Relaxed structures from a DFT study of an O vacancy in a stack of monoclinic HfO2(010) between TiN(001) electrodes

They can include metastable forms and reference structures, such as a clean host or a free molecule. Learned potentials proposed many of the starting structures, and made any amorphous part.

A periodic cell (Hf56N60O111Ti60), relaxed in r2SCAN:
287
Lattice="10.59 0 0 3.6134 10.0883 0 0.1023 0.1834 29.9502" pbc="T T T"
Ti 3.293 1.372 0.03
Ti 8.026 4.886 0.029
N 5.957 5.291 0.021
Ti 3.891 5.793 0.001
N 12.418 6.144 0.025
Ti 6.279 7.396 0.026
Ti 8.65 9.085 0.013
N 6.576 9.465 0.019
N 9.413 0.233 0.066
Ti 7.374 0.648 0.053
N 5.308 1.076 0.067
Ti 9.699 2.349 0.074
Ti 5.705 3.163 0.059
Ti 1.478 4.102 0.068
N 10.709 8.653 0.068
Ti 4.476 9.826 0.07
Ti 12.695 8.238 0.166
N 7.376 0.668 2.141
N 3.266 1.495 2.088
Ti 1.21 1.915 2.095
N 9.745 2.358 2.12
Ti 7.694 2.781 2.126
N 5.638 3.186 2.111
Ti 3.581 3.618 2.07
N 1.523 4.021 2.114
Ti 10.065 4.468 2.114
N 8.005 4.875 2.106
Ti 5.952 5.294 2.112
N 3.895 5.706 2.098
Ti 12.419 6.11 2.142
N 10.37 6.554 2.128
Ti 8.315 6.97 2.115
N 6.269 7.378 2.104
Ti 4.223 7.789 2.092
N 12.736 8.23 2.133
N 8.622 9.066 2.132
Ti 6.583 9.473 2.128
N 4.511 9.901 2.117
Ti 9.427 0.267 2.156
Ti 5.315 1.072 2.155
Ti 10.656 8.646 2.169
N 9.432 0.246 4.238
N 5.321 1.087 4.242
Ti 3.264 1.509 4.213
N 1.213 1.923 4.202
Ti 9.746 2.351 4.222
N 7.689 2.772 4.237
Ti 5.632 3.199 4.203
N 3.58 3.602 4.215
Ti 1.524 4.031 4.215
N 10.058 4.451 4.248
Ti 8.005 4.873 4.247
N 5.948 5.282 4.232
Ti 3.898 5.697 4.241
N 12.428 6.127 4.249
Ti 6.261 7.375 4.243
N 4.205 7.802 4.212
N 6.569 9.485 4.237
Ti 4.511 9.901 4.216
Ti 7.382 0.671 4.264
Ti 10.366 6.55 4.279
N 8.316 6.968 4.251
Ti 12.735 8.229 4.25
N 10.68 8.656 4.271
Ti 8.631 9.055 4.262
Ti 9.447 0.254 6.33
Ti 5.322 1.109 6.327
N 3.266 1.502 6.324
Ti 1.224 1.938 6.291
N 9.745 2.348 6.329
Ti 7.671 2.781 6.342
Ti 3.579 3.589 6.338
N 1.528 4.025 6.339
N 3.891 5.697 6.342
N 6.259 7.373 6.338
Ti 4.209 7.794 6.324
N 12.742 8.235 6.34
N 4.516 9.907 6.317
N 7.383 0.675 6.369
N 5.626 3.188 6.384
Ti 10.059 4.446 6.397
N 7.995 4.864 6.36
Ti 5.939 5.265 6.354
Ti 12.425 6.123 6.371
N 10.375 6.55 6.361
Ti 8.323 6.959 6.4
Ti 10.67 8.656 6.399
N 8.627 9.08 6.356
Ti 6.574 9.483 6.358
Ti 7.392 0.792 8.425
Ti 3.249 1.52 8.393
N 1.223 1.928 8.365
Ti 9.796 2.283 8.384
Ti 1.551 3.979 8.394
Ti 7.925 4.765 8.415
Ti 3.901 5.688 8.405
Ti 10.419 6.534 8.389
Ti 6.188 7.352 8.385
N 4.207 7.803 8.404
Ti 12.822 8.286 8.379
Ti 8.613 9.175 8.377
Ti 4.509 9.925 8.372
N 9.461 0.251 8.483
N 5.325 1.094 8.458
N 7.67 2.775 8.46
N 3.544 3.582 8.469
N 8.345 6.962 8.549
N 6.57 9.46 8.536
Ti 5.57 3.146 8.613
N 10.05 4.436 8.586
N 5.932 5.265 8.564
N 12.437 6.16 8.559
N 10.667 8.684 8.562
O 3.194 1.335 10.444
O 9.93 2.255 10.483
O 3.846 5.629 10.503
O 6.379 7.319 10.502
O 4.509 9.888 10.459
O 7.714 0.642 10.554
O 5.233 3.342 10.625
O 12.1 4.239 10.603
O 7.978 4.924 10.597
O 12.649 8.348 10.569
O 10.442 6.573 10.687
Hf 8.336 6.905 10.694
O 8.581 8.988 10.72
Hf 10.648 8.953 10.716
Hf 10.006 4.157 10.768
Hf 6.418 9.496 10.755
Hf 12.625 6.304 10.864
Hf 9.703 0.336 11.161
Hf 5.717 5.235 11.26
Hf 3.22 3.061 11.367
O 5.276 6.662 12.611
O 1.684 2.693 12.716
O 9.706 4.205 12.804
O 4.128 4.276 12.828
O 10.997 9.005 12.805
O 6.286 9.339 12.822
O 9.331 1.39 12.925
O 4.187 1.717 12.878
O 6.76 4.282 12.889
O 12.573 6.161 12.859
O 8.532 6.825 12.859
O 3.342 9.109 12.86
Hf 4.811 8.06 13.788
Hf 10.729 2.726 13.855
Hf 5.441 3.028 13.863
Hf 9.904 7.827 14.001
Hf 8.239 5.024 14.123
Hf 3.744 0.281 14.244
Hf 2.887 5.176 14.306
Hf 12.702 9.961 14.294
O 5.567 1.187 14.867
O 9.972 6.121 14.938
O 10.756 1.039 14.991
O 4.478 6.264 15.016
O 1.496 3.802 15.239
O 8.588 8.847 15.154
O 6.827 3.764 15.348
O 5.987 8.87 15.348
O 4.206 3.721 15.391
O 9.431 3.715 15.37
O 11.248 8.749 15.412
O 3.328 8.724 15.467
O 7.286 6.256 15.577
O 8.171 1.146 15.704
O 2.82 1.245 15.677
O 12.557 6.204 15.806
Hf 6.455 0.158 16.376
Hf 10.885 5.117 16.436
Hf 5.587 5.197 16.372
Hf 4.729 10.155 16.47
Hf 8.17 2.877 16.841
Hf 7.327 7.911 16.807
Hf 2.871 2.914 16.874
Hf 12.624 7.911 16.935
O 1.153 1.842 17.516
O 6.449 1.822 17.527
O 5.632 6.9 17.508
O 10.87 6.872 17.542
O 8.805 9.295 17.787
O 9.594 4.25 17.893
O 4.309 4.296 17.882
O 3.442 9.319 17.94
O 1.659 4.276 17.963
O 6.949 4.286 17.956
O 6.139 9.326 17.961
O 3.806 1.839 18.31
O 9.066 1.808 18.342
O 8.235 6.858 18.297
O 2.966 6.862 18.382
Hf 5.544 2.917 19.003
Hf 10.807 2.875 19.017
Hf 4.696 7.918 19.034
Hf 9.975 7.928 18.994
Hf 8.237 5.124 19.437
Hf 7.404 10.196 19.43
Hf 2.96 5.129 19.461
Hf 12.669 10.169 19.45
O 10.813 1.14 20.08
O 5.528 1.169 20.104
O 4.702 6.18 20.099
O 9.973 6.187 20.105
O 11.25 8.822 20.442
O 1.529 3.749 20.46
O 6.83 3.742 20.474
O 5.959 8.814 20.461
O 8.608 8.818 20.538
O 9.462 3.73 20.555
O 4.188 3.75 20.573
O 3.318 8.792 20.566
O 2.887 1.149 20.904
O 7.309 6.202 20.89
O 12.65 6.197 20.947
O 8.168 1.147 20.973
Hf 1.122 0.149 21.587
Hf 6.427 0.135 21.607
Hf 5.622 5.138 21.608
Hf 10.897 5.139 21.571
Hf 2.902 2.849 22.048
Hf 7.317 7.919 21.992
Hf 12.633 7.935 22.028
Hf 8.231 2.854 22.108
O 1.16 1.868 22.678
O 10.927 6.841 22.729
O 5.58 6.887 22.7
O 6.461 1.8 22.822
O 9.613 4.347 23.027
O 6.948 4.249 23.104
O 1.754 4.261 23.097
O 4.323 4.285 23.109
O 6.128 9.342 23.071
O 8.734 9.347 23.087
O 11.41 9.307 23.105
O 3.45 9.402 23.053
O 8.252 6.862 23.43
O 9.277 1.833 23.544
O 3.741 1.832 23.605
O 2.951 6.967 23.584
Hf 10.887 3.05 24.211
Hf 9.941 7.906 24.161
Hf 4.712 8.11 24.164
Hf 5.468 2.903 24.275
Hf 3.007 5.215 24.55
Hf 8.175 5.153 24.597
Hf 7.346 10.074 24.63
Hf 12.619 10.107 24.649
O 5.203 1.249 25.529
O 11.865 4.804 25.462
O 4.727 6.554 25.523
O 0.918 1.845 25.637
O 9.376 3.78 25.625
O 6.8 3.916 25.605
O 9.622 6.352 25.576
O 8.561 8.718 25.593
O 11.151 8.883 25.56
O 5.867 9.064 25.613
O 4.138 3.957 25.72
O 3.3 8.867 25.688
O 7.978 1.349 25.765
Hf 10.006 10.149 26.625
Hf 6.032 5.431 26.917
Hf 10.526 4.862 27.047
Hf 7.913 2.86 27.221
Hf 8.494 7.27 27.235
Hf 4.558 8.124 27.228
Hf 1.163 1.824 27.628
O 8.129 5.064 27.731
O 3.187 1.812 27.8
Hf 3.719 3.74 27.778
O 4.12 5.922 27.848
O 6.433 7.36 27.751
O 9.877 2.798 27.883
O 5.837 3.511 27.889
O 1.642 4.034 27.881
O 10.384 6.651 27.928
O 4.5 9.986 27.935
O 8.907 9.155 27.984
O 7.335 1.076 28.058
N 4.28 7.989 29.756
N 1.287 2.061 29.891
N 7.806 2.972 29.899
N 3.688 3.786 29.891
N 10.164 4.65 29.945
Ti 10.497 6.75 29.945
N 8.418 7.152 29.876

A periodic cell (Hf56N60O111Ti60), relaxed in HSE06:
287
Lattice="10.59 0 0 3.6134 10.0883 0 0.1023 0.1834 29.9502" pbc="T T T"
N 10.059 4.472 0.012
Ti 3.905 5.821 0.028
Ti 10.386 6.564 0.012
Ti 8.656 9.079 0.041
N 6.577 9.471 0.046
N 9.412 0.229 0.096
Ti 7.369 0.65 0.072
N 5.3 1.073 0.092
Ti 3.299 1.351 0.058
Ti 9.678 2.348 0.112
Ti 5.72 3.172 0.097
Ti 12.059 4.124 0.107
Ti 8.033 4.89 0.065
N 5.954 5.293 0.06
N 12.413 6.146 0.051
Ti 6.273 7.392 0.068
N 10.709 8.649 0.1
Ti 4.471 9.802 0.099
Ti 12.691 8.235 0.208
N 7.375 0.666 2.147
N 3.266 1.493 2.093
Ti 1.217 1.92 2.115
N 9.746 2.358 2.132
Ti 7.691 2.785 2.134
N 5.635 3.187 2.12
Ti 3.576 3.626 2.082
N 1.522 4.018 2.128
Ti 10.072 4.471 2.119
N 8.004 4.874 2.122
Ti 5.954 5.293 2.137
N 3.896 5.704 2.111
N 10.37 6.552 2.14
Ti 8.312 6.972 2.136
N 6.272 7.374 2.126
Ti 4.23 7.785 2.087
N 8.618 9.064 2.144
N 4.509 9.903 2.128
Ti 9.42 0.272 2.176
Ti 5.31 1.066 2.179
Ti 12.414 6.098 2.159
N 12.732 8.231 2.153
Ti 10.641 8.639 2.188
Ti 6.594 9.466 2.152
N 9.432 0.244 4.232
N 5.323 1.084 4.24
Ti 3.256 1.513 4.215
N 1.212 1.92 4.199
Ti 9.746 2.347 4.211
N 7.692 2.768 4.238
Ti 5.642 3.211 4.187
N 3.582 3.598 4.21
Ti 1.517 4.037 4.196
N 10.059 4.447 4.249
N 5.948 5.28 4.228
N 12.429 6.125 4.247
N 4.204 7.799 4.218
N 6.568 9.486 4.235
Ti 4.491 9.888 4.221
Ti 7.403 0.677 4.28
Ti 8.01 4.864 4.26
Ti 3.899 5.699 4.257
Ti 10.367 6.54 4.305
N 8.316 6.964 4.252
Ti 6.25 7.36 4.252
Ti 12.739 8.229 4.254
N 10.679 8.656 4.267
Ti 8.638 9.042 4.26
Ti 9.447 0.25 6.307
Ti 5.317 1.105 6.295
N 3.265 1.498 6.311
Ti 1.237 1.947 6.259
N 9.748 2.344 6.314
Ti 7.667 2.779 6.331
Ti 3.579 3.588 6.315
N 1.532 4.017 6.322
N 7.997 4.859 6.346
Ti 5.943 5.262 6.334
N 3.89 5.695 6.329
N 10.374 6.547 6.342
N 6.26 7.366 6.324
Ti 4.215 7.78 6.318
N 12.742 8.231 6.326
N 8.629 9.077 6.338
Ti 6.593 9.472 6.341
N 4.522 9.903 6.305
N 7.385 0.668 6.356
N 5.626 3.185 6.37
Ti 10.067 4.449 6.398
Ti 12.415 6.111 6.356
Ti 8.328 6.955 6.386
Ti 10.651 8.646 6.387
N 1.227 1.93 8.336
Ti 10.424 6.521 8.348
Ti 6.172 7.351 8.349
Ti 12.849 8.3 8.344
Ti 8.609 9.186 8.343
Ti 4.509 9.93 8.338
Ti 7.398 0.803 8.383
N 5.329 1.083 8.429
Ti 3.254 1.528 8.364
Ti 9.812 2.258 8.353
N 7.673 2.768 8.44
N 3.539 3.579 8.441
Ti 1.557 3.951 8.367
Ti 7.907 4.736 8.379
Ti 3.912 5.665 8.369
N 4.207 7.798 8.389
N 9.461 0.245 8.455
N 5.934 5.261 8.534
N 12.436 6.155 8.531
N 8.353 6.955 8.523
N 10.666 8.674 8.53
N 6.574 9.453 8.512
Ti 5.556 3.144 8.589
N 10.052 4.426 8.565
O 3.191 1.33 10.415
O 9.931 2.244 10.448
O 4.512 9.886 10.425
O 7.725 0.628 10.521
O 3.853 5.637 10.467
O 6.383 7.313 10.473
O 12.648 8.342 10.538
O 5.22 3.346 10.594
O 12.105 4.225 10.571
O 7.979 4.918 10.569
Hf 10.006 4.145 10.736
O 10.442 6.568 10.653
Hf 8.338 6.893 10.65
Hf 10.65 8.945 10.677
O 8.58 8.975 10.68
Hf 6.419 9.488 10.727
Hf 12.627 6.293 10.824
Hf 9.707 0.326 11.137
Hf 5.707 5.232 11.245
Hf 3.222 3.041 11.366
O 5.285 6.665 12.596
O 1.687 2.713 12.718
O 9.699 4.193 12.784
O 4.134 4.273 12.814
O 12.584 6.136 12.822
O 8.544 6.819 12.839
O 10.972 8.986 12.767
O 6.291 9.346 12.805
O 9.355 1.381 12.905
O 4.19 1.72 12.87
O 6.757 4.275 12.879
O 3.341 9.101 12.854
Hf 10.724 2.734 13.848
Hf 4.819 8.058 13.774
Hf 5.438 3.032 13.862
Hf 9.901 7.83 13.988
Hf 8.24 5.031 14.101
Hf 3.738 0.284 14.239
Hf 2.883 5.176 14.289
Hf 12.719 9.973 14.291
O 5.549 1.193 14.87
O 9.961 6.124 14.931
O 10.746 1.051 14.996
O 4.472 6.268 15.002
O 8.588 8.854 15.142
O 1.492 3.812 15.238
O 6.819 3.775 15.343
O 5.989 8.881 15.338
O 4.198 3.734 15.384
O 9.424 3.724 15.357
O 11.252 8.763 15.39
O 3.333 8.738 15.467
O 7.277 6.261 15.569
O 8.156 1.157 15.686
O 2.81 1.25 15.671
O 12.547 6.213 15.785
Hf 6.458 0.161 16.369
Hf 10.883 5.126 16.429
Hf 5.583 5.205 16.366
Hf 4.733 10.162 16.471
Hf 8.166 2.88 16.834
Hf 7.326 7.909 16.802
Hf 2.869 2.916 16.871
Hf 12.627 7.909 16.926
O 1.163 1.842 17.526
O 6.459 1.819 17.53
O 5.636 6.902 17.507
O 10.876 6.877 17.539
O 8.806 9.29 17.782
O 9.594 4.248 17.888
O 4.309 4.29 17.881
O 3.448 9.316 17.941
O 1.658 4.275 17.962
O 6.948 4.28 17.955
O 6.141 9.32 17.958
O 3.815 1.839 18.304
O 9.076 1.809 18.331
O 8.241 6.86 18.292
O 2.974 6.861 18.371
Hf 5.542 2.914 19.003
Hf 10.803 2.877 19.017
Hf 4.693 7.918 19.036
Hf 9.973 7.928 18.994
Hf 8.236 5.127 19.436
Hf 7.404 10.201 19.43
Hf 12.67 10.175 19.448
Hf 2.959 5.133 19.462
O 10.801 1.147 20.091
O 5.519 1.171 20.111
O 4.691 6.184 20.11
O 9.963 6.191 20.111
O 11.246 8.832 20.445
O 1.525 3.758 20.466
O 6.826 3.75 20.478
O 5.957 8.822 20.463
O 8.605 8.825 20.54
O 9.458 3.739 20.556
O 4.184 3.758 20.577
O 3.315 8.799 20.564
O 2.877 1.154 20.902
O 7.299 6.204 20.887
O 12.637 6.201 20.942
O 8.163 1.151 20.974
Hf 6.428 0.139 21.611
Hf 1.121 0.153 21.59
Hf 5.623 5.137 21.614
Hf 10.894 5.142 21.577
Hf 7.315 7.914 21.995
Hf 12.631 7.934 22.03
Hf 2.899 2.848 22.056
Hf 8.232 2.852 22.118
O 1.169 1.862 22.697
O 10.935 6.84 22.739
O 5.591 6.883 22.711
O 6.472 1.799 22.834
O 9.617 4.334 23.032
O 6.949 4.245 23.117
O 1.754 4.255 23.114
O 4.325 4.276 23.119
O 6.128 9.336 23.076
O 8.734 9.338 23.092
O 11.408 9.3 23.111
O 3.449 9.393 23.053
O 8.262 6.859 23.433
O 3.753 1.829 23.608
O 9.281 1.83 23.563
O 2.961 6.961 23.581
Hf 10.89 3.048 24.231
Hf 9.94 7.904 24.172
Hf 4.708 8.11 24.168
Hf 5.469 2.901 24.29
Hf 3.011 5.216 24.563
Hf 8.176 5.157 24.613
Hf 7.354 10.071 24.63
Hf 12.61 10.107 24.658
O 5.202 1.243 25.539
O 11.878 4.821 25.486
O 4.709 6.573 25.548
O 9.385 3.789 25.643
O 6.81 3.904 25.624
O 9.619 6.356 25.594
O 8.568 8.725 25.607
O 11.146 8.888 25.567
O 5.871 9.062 25.617
O 0.938 1.885 25.678
O 4.155 3.977 25.742
O 3.309 8.885 25.689
O 7.984 1.338 25.8
Hf 10.004 10.148 26.646
Hf 6.03 5.427 26.924
Hf 10.532 4.861 27.065
Hf 8.489 7.266 27.249
Hf 4.58 8.14 27.227
Hf 7.913 2.863 27.25
Hf 1.162 1.834 27.675
Hf 3.717 3.753 27.819
O 8.122 5.062 27.753
O 6.433 7.356 27.77
O 3.187 1.826 27.854
O 9.876 2.806 27.912
O 5.834 3.525 27.918
O 1.64 4.038 27.913
O 4.133 5.924 27.879
O 10.373 6.646 27.956
O 8.915 9.144 28.009
O 4.506 9.987 27.963
O 7.322 1.08 28.086
N 4.275 7.992 29.784
N 1.284 2.06 29.923
N 7.806 2.971 29.917
N 3.685 3.791 29.92
N 8.42 7.149 29.911
